Relaxed structures: I4/mmm Bi2O2Te(101) on P-3m1 La2O3(0001)

2 cells of Bi2O2Te(101) on 4 of La2O3(0001), with [010] along [11-20]; the film is strained by +2.2% and −1.4% in the plane and +0.2% along its normal. The learned potential PET-MAD placed the film on the substrate, for up to three pairs of terminations. DFT then relaxed up to 6 Å on each side of the interface, with the rest of the substrate held and the rest of the film rigid, and the same atoms of each slab alone.

The interface (24 Bi, 24 La, 60 O and 12 Te atoms), relaxed in r2SCAN+rVV10:
120
Lattice="3.9241 0 0 0 13.5935 0 0 0 53.76" pbc="T T F"
O 3.923 2.262 6.982
O 1.961 5.66 6.982
O 3.923 9.059 6.982
O 1.961 12.457 6.982
La 1.959 1.127 7.61
La 3.921 4.525 7.61
La 1.959 7.924 7.61
La 3.921 11.322 7.61
O 0.003 0.007 9.145
O 1.965 3.405 9.145
O 0.003 6.803 9.145
O 1.965 10.202 9.145
La 3.921 2.263 10.639
La 1.959 5.662 10.639
La 3.921 9.06 10.639
La 1.959 12.459 10.639
O 1.964 1.134 11.312
O 0.002 4.532 11.312
O 1.964 7.931 11.312
O 0.002 11.329 11.312
O 0 2.266 13.078
O 1.962 5.664 13.078
O 0 9.062 13.078
O 1.962 12.461 13.078
La 1.962 1.133 13.736
La 0 4.531 13.736
La 1.962 7.93 13.736
La 0 11.328 13.736
O 0 0 15.227
O 1.962 3.398 15.227
O 0 6.797 15.227
O 1.962 10.195 15.227
La 0 2.266 16.717
La 1.962 5.664 16.717
La 0 9.062 16.717
La 1.962 12.461 16.717
O 1.962 1.133 17.375
O 0 4.531 17.375
O 1.962 7.93 17.375
O 0 11.328 17.375
O 0.055 2.209 19.218
O 2.198 5.736 19.164
O 3.869 9.005 19.218
O 1.726 12.532 19.164
La 0.248 4.526 19.813
La 3.676 11.323 19.814
La 2.026 1.134 19.889
La 1.898 7.931 19.889
O 2.65 3.793 21.492
O 0.571 6.374 21.457
O 1.277 10.589 21.491
O 3.354 13.171 21.455
O 1.314 1.435 22.479
O 2.61 8.232 22.479
La 2.536 5.83 22.701
La 1.388 12.627 22.701
La 3.28 2.388 23.265
La 0.644 9.184 23.264
O 0.715 4.417 23.781
O 3.216 11.218 23.779
Te 1.014 0.345 25.87
O 2.911 3.31 25.86
Bi 0.864 4.616 25.883
Te 2.915 7.142 25.87
O 1.018 10.107 25.857
Bi 3.066 11.415 25.881
Bi 2.907 2.156 27.792
Bi 1.021 8.953 27.787
O 0.956 3.265 27.936
O 2.971 10.063 27.935
Bi 0.982 4.99 29.437
Bi 2.95 11.786 29.437
O 2.941 3.873 29.704
O 0.991 10.671 29.705
Te 0.987 0.662 30.577
Te 2.941 7.458 30.577
O 0.983 4.358 31.536
O 2.945 11.155 31.536
Bi 2.948 3.185 31.93
Bi 0.986 9.982 31.93
Bi 0.985 6.128 33.044
Bi 2.947 12.925 33.044
O 2.945 4.941 33.441
O 0.982 11.738 33.441
Te 0.981 1.849 34.387
Te 2.943 8.646 34.387
O 0.983 5.574 35.343
O 2.945 12.371 35.343
Bi 2.948 4.401 35.737
Bi 0.986 11.198 35.737
Bi 2.947 0.548 36.851
Bi 0.985 7.345 36.851
O 2.945 6.157 37.247
O 0.982 12.954 37.247
Te 0.981 3.065 38.194
Te 2.943 9.862 38.194
O 0.983 6.79 39.15
O 2.945 13.587 39.15
Bi 2.948 5.617 39.544
Bi 0.986 12.414 39.544
Bi 2.947 1.764 40.658
Bi 0.985 8.561 40.658
O 0.982 0.576 41.054
O 2.945 7.373 41.054
Te 0.981 4.281 42.001
Te 2.943 11.078 42.001
O 2.947 1.165 42.936
O 0.985 7.962 42.936
Bi 2.952 6.708 43.267
Bi 0.989 13.505 43.267
Bi 2.946 2.886 44.541
Bi 0.984 9.683 44.541
O 0.984 1.715 44.791
O 2.946 8.511 44.791
Te 0.991 5.533 45.879
Te 2.953 12.329 45.879
O 2.945 2.133 46.586
O 0.983 8.93 46.586
Bi 0.977 0.958 46.846
Bi 2.939 7.755 46.846

The strained slab of I4/mmm Bi2O2Te(101) alone (24 Bi, 24 O and 12 Te atoms), relaxed in r2SCAN+rVV10:
60
Lattice="3.9241 0 0 0 13.5935 0 0 0 34.56" pbc="T T F"
Bi 0.981 3.912 6.714
Bi 2.944 10.709 6.713
O 2.943 2.734 6.971
O 0.982 9.531 6.971
Te 2.942 6.114 7.691
Te 0.981 12.911 7.691
O 0.982 3.154 8.756
O 2.943 9.951 8.756
Bi 2.944 2.005 9.018
Bi 0.981 8.802 9.018
Bi 0.985 4.987 10.313
Bi 2.947 11.784 10.312
O 2.943 3.711 10.626
O 0.982 10.507 10.626
Te 0.982 0.556 11.593
Te 2.943 7.354 11.593
O 0.983 4.32 12.518
O 2.945 11.117 12.518
Bi 2.947 3.147 12.912
Bi 0.985 9.944 12.912
Bi 0.984 6.09 14.027
Bi 2.946 12.887 14.027
O 2.944 4.903 14.423
O 0.982 11.7 14.423
Te 0.98 1.811 15.37
Te 2.942 8.608 15.37
O 0.983 5.536 16.325
O 2.945 12.333 16.325
Bi 2.947 4.363 16.719
Bi 0.985 11.16 16.719
Bi 2.946 0.51 17.834
Bi 0.984 7.307 17.834
O 2.944 6.119 18.23
O 0.982 12.916 18.23
Te 0.98 3.027 19.176
Te 2.942 9.824 19.176
O 0.983 6.752 20.132
O 2.945 13.549 20.132
Bi 2.947 5.579 20.526
Bi 0.985 12.376 20.526
Bi 2.946 1.726 21.641
Bi 0.984 8.523 21.641
O 0.982 0.538 22.037
O 2.944 7.335 22.037
Te 0.98 4.243 22.983
Te 2.942 11.04 22.983
O 2.947 1.127 23.918
O 0.985 7.924 23.918
Bi 2.951 6.67 24.249
Bi 0.989 13.467 24.249
Bi 2.945 2.848 25.524
Bi 0.983 9.645 25.524
O 0.984 1.677 25.774
O 2.946 8.473 25.774
Te 0.99 5.495 26.862
Te 2.952 12.291 26.862
O 2.945 2.095 27.569
O 0.983 8.892 27.569
Bi 0.976 0.92 27.829
Bi 2.938 7.717 27.829
